Relaxed structures from a DFT study of In on Si's site in SiC (P63mc); 4H polytype, on the hexagonal site of Si

They can include metastable forms, forms that only their symmetry keeps from distorting, and reference structures, such as a clean host or a free molecule. Many lattices were held, and may come from another functional. Learned potentials proposed many of the starting structures, and made any amorphous part.

A supercell with the defect (80 C, 1 In and 79 Si atoms, net moment 1 μB), relaxed in HSE06:
160
Lattice="-6.1558 10.6622 0 7.6948 -2.6655 -10.0772 -12.3116 -5.3311 0" pbc="T T T"
Si 1.541 -2.665 -10.075
Si 1.541 2.665 -10.076
Si -4.627 2.664 -10.033
Si -1.529 2.669 -10.03
Si -3.073 5.338 -10.027
C -6.158 -5.331 -8.19
C -3.075 -5.332 -8.191
C -7.695 -2.666 -8.189
C -4.616 -2.662 -8.191
C -1.537 -2.663 -8.191
C 1.539 -2.664 -8.186
C 4.615 -2.668 -8.193
C -9.235 0 -8.187
C -6.163 0.001 -8.195
C -3.074 0.008 -8.197
C 0 0.002 -8.187
C 3.072 0.002 -8.195
C -10.775 2.666 -8.188
C -7.698 2.659 -8.195
C -4.635 2.656 -8.151
C 1.542 2.665 -8.184
C -6.149 5.332 -8.196
C 0 5.332 -8.186
C -1.519 2.659 -8.149
C -3.075 5.353 -8.148
Si -4.618 -6.22 -7.56
Si -6.158 -3.554 -7.563
Si -3.075 -3.553 -7.567
Si 0 -3.556 -7.561
Si -7.697 -0.89 -7.561
Si -4.617 -0.876 -7.581
Si -1.541 -0.886 -7.562
Si 1.535 -0.889 -7.559
Si 4.606 -0.893 -7.573
Si -9.237 1.777 -7.559
Si 3.078 1.776 -7.558
Si -7.684 4.436 -7.578
Si 1.538 4.442 -7.556
Si -0.002 7.109 -7.557
Si -6.165 1.772 -7.548
Si -3.077 1.78 -7.55
Si 0.009 1.773 -7.539
Si -4.615 4.443 -7.549
Si -1.536 4.445 -7.544
Si -3.079 7.117 -7.54
C -7.723 -6.233 -5.697
C -9.235 -3.556 -5.662
C -6.159 -3.555 -5.667
C -3.075 -3.554 -5.672
C -10.773 -0.889 -5.66
C -7.698 -0.89 -5.663
C -4.618 -0.86 -5.698
C -1.544 -0.888 -5.665
C 1.527 -0.892 -5.665
C -12.315 1.779 -5.661
C -9.237 1.778 -5.662
C -6.16 1.773 -5.657
C -3.074 1.782 -5.656
C -10.775 4.445 -5.664
C -7.67 4.428 -5.699
C -4.612 4.44 -5.657
C -1.535 4.445 -5.652
C -6.158 7.105 -5.665
C -3.085 7.109 -5.652
C 0.005 1.774 -5.649
Si -6.192 -5.349 -5.065
Si -4.617 -2.64 -5.092
Si -9.204 5.316 -5.079
Si -10.77 -2.665 -5.034
Si -7.696 -2.668 -5.041
Si -1.539 -2.665 -5.042
Si -12.309 0.004 -5.035
Si -9.235 0.002 -5.04
Si -6.159 0.001 -5.05
Si -3.076 0.008 -5.043
Si -0.004 -0.002 -5.035
Si 3.066 -0.005 -5.044
Si -10.776 2.672 -5.04
Si -7.694 2.664 -5.048
Si -4.616 2.664 -5.039
Si -1.533 2.669 -5.034
Si -6.147 5.327 -5.042
Si -3.074 5.331 -5.035
Si -4.622 7.996 -5.037
Si -1.548 7.996 -5.04
C -4.604 -2.415 -3.252
C -9.282 -5.335 -3.153
C -6.157 0.021 -3.157
C -3.063 0.035 -3.152
C -13.875 2.636 -3.15
C -7.674 2.653 -3.156
C -12.506 5.231 -3.234
C -9.028 5.242 -3.245
C -6.11 5.327 -3.152
C -7.691 7.996 -3.15
C -10.775 -2.665 -3.146
C -7.7 -2.671 -3.148
C -12.305 0.004 -3.147
C -9.236 0.001 -3.148
C -0.013 -0.001 -3.146
C -10.777 2.675 -3.147
C -4.611 2.664 -3.149
C -1.531 2.676 -3.146
C -3.068 5.321 -3.147
C -4.623 7.992 -3.148
Si -7.743 -4.467 -2.53
Si -10.792 -4.444 -2.52
Si -12.306 -1.77 -2.518
Si -9.238 -1.778 -2.518
Si -6.182 -1.76 -2.508
Si -3.05 -1.737 -2.517
Si -13.852 0.877 -2.519
Si -10.773 0.895 -2.518
Si -7.705 0.884 -2.511
Si -4.61 0.894 -2.516
Si -1.532 0.905 -2.516
Si -15.4 3.55 -2.524
Si -12.353 3.536 -2.529
Si -9.219 3.536 -2.517
Si -6.143 3.556 -2.519
Si -3.072 3.553 -2.518
In -10.786 6.198 -2.502
Si -7.642 6.211 -2.524
Si -4.595 6.218 -2.518
Si -6.154 8.886 -2.516
C -10.776 -4.442 -0.624
C -12.309 -1.774 -0.623
C -9.232 -1.776 -0.623
C -6.15 -1.779 -0.62
C -13.849 0.888 -0.623
C -10.77 0.893 -0.624
C -7.694 0.89 -0.621
C -4.616 0.888 -0.623
C -1.538 0.891 -0.622
C -15.393 3.552 -0.629
C -12.315 3.561 -0.626
C -9.23 3.564 -0.624
C -6.154 3.555 -0.625
C -3.077 3.554 -0.623
C -13.852 6.215 -0.626
C -7.691 6.218 -0.623
C -4.613 6.219 -0.622
C -9.234 8.884 -0.623
C -6.155 8.885 -0.621
C -10.773 6.224 -0.393
Si -10.773 -2.667 -0.003
Si -7.693 -2.671 -0.006
Si -12.311 0.002 -0.004
Si -9.235 0.001 -0.002
Si -3.078 -0.002 -0.001
Si -0.002 -0.001 0
Si -13.854 2.668 -0.007
Si -10.774 2.674 -0.009
Si -7.694 2.67 0
Si -4.618 2.667 -0.004
Si -1.538 2.667 -0.001
Si -15.392 5.327 -0.006
Si -3.077 5.33 -0.001
Si -7.694 7.994 -0.001
Si -4.617 7.995 -0.001
